Relaxed point defects in GaAl3N4 (Cm)

Each is one defect in a periodic cell, named by the atoms that it adds and removes. Nearby atoms may have rearranged, and its site needn't be the most stable one. Unless it was free, the lattice is the bulk crystal's, which may come from another functional.

One Ga vacancy (Al36Ga11N48, net moment 3 μB), relaxed in r2SCAN:
95
Lattice="-5.1221 0 9.5319 2.561 -9.3762 -4.766 16.5591 0 -9.5273" pbc="T T T"
N 16.432 -7.806 -10.659
N 16.429 -4.68 -10.646
Al 13.488 -6.257 -9.127
N 12.553 -7.818 -8.61
N 12.563 -4.692 -8.601
N 15.147 -6.259 -8.196
N 15.141 -3.14 -8.189
N 15.047 0.001 -8.091
Al 9.55 -6.249 -7.146
Al 15.267 -4.701 -7.137
Al 12.163 -7.826 -6.753
Al 12.184 -1.561 -6.758
Al 12.184 -4.693 -6.747
N 11.224 -6.252 -6.238
N 11.233 -3.125 -6.239
N 11.225 0.001 -6.248
N 13.865 -7.696 -5.97
N 8.151 -6.247 -5.892
N 13.868 -4.694 -5.88
N 13.871 -1.569 -5.893
Ga 8.278 -7.811 -4.765
Ga 8.284 -4.687 -4.76
Ga 8.275 -1.561 -4.768
Al 5.198 -7.799 -4.382
Al 10.927 -6.248 -4.362
Al 5.213 -4.685 -4.365
Al 10.927 -3.118 -4.361
Al 10.926 0.001 -4.37
N 9.996 -7.811 -3.847
N 4.284 -6.242 -3.836
N 10.002 -4.683 -3.835
N 9.992 -1.557 -3.844
N 6.864 -7.806 -3.439
N 12.58 -6.235 -3.423
N 6.867 -4.686 -3.433
N 12.586 -3.116 -3.43
N 6.864 -1.564 -3.433
N 12.591 0.001 -3.448
Al 1.29 -7.789 -2.382
Al 6.992 -6.249 -2.38
Al 12.706 -4.673 -2.371
Al 6.989 -3.126 -2.38
Al 6.982 0.001 -2.386
Al 9.623 -7.814 -1.992
Al 3.912 -6.246 -1.984
Al 9.623 -4.682 -1.981
Al 3.909 -3.128 -1.989
Al 9.602 -1.549 -1.987
Al 3.914 0.001 -1.988
N 2.954 -7.802 -1.469
N 8.672 -6.25 -1.473
N 2.952 -4.685 -1.475
N 8.663 -3.123 -1.472
N 2.964 -1.562 -1.484
N 8.659 0.001 -1.479
N 11.304 -1.679 -1.204
N 5.594 -6.247 -1.124
N 5.59 -3.128 -1.126
N 5.592 0.001 -1.125
Ga 5.714 -7.814 -0.002
Ga 0.002 -6.247 0.002
Ga 5.723 -4.688 0.006
Ga 0.002 -3.116 0.031
Ga 5.717 -1.564 0.001
Al 2.649 -7.81 0.402
Al 2.652 -4.69 0.401
Al 8.366 -3.127 0.404
Al 2.637 -1.575 0.384
Al 8.37 0.001 0.387
N 1.721 -6.249 0.924
N 1.723 -3.133 0.93
N 7.435 -1.564 0.919
N 1.839 0.001 0.986
N 4.303 -7.811 1.333
N 4.306 -4.688 1.333
N 4.303 -1.569 1.327
Al -1.26 -7.835 2.375
Al 4.431 -3.126 2.386
Al -1.271 -1.586 2.384
Al 4.412 0.001 2.374
Al 1.348 -6.247 2.777
Al 1.351 -3.128 2.782
Al 1.311 0.001 2.775
N 0.403 -7.813 3.282
N 0.391 -4.69 3.291
N 0.393 -1.573 3.296
N 3.033 -3.127 3.642
N 3.016 0.001 3.638
Ga -2.559 -6.258 4.797
Ga -2.559 -3.128 4.768
Ga -2.552 0.001 4.75
Al 0.088 -1.564 5.168
N -0.84 -3.125 5.69
N -0.838 0.001 5.687
Al -3.821 -1.54 7.141
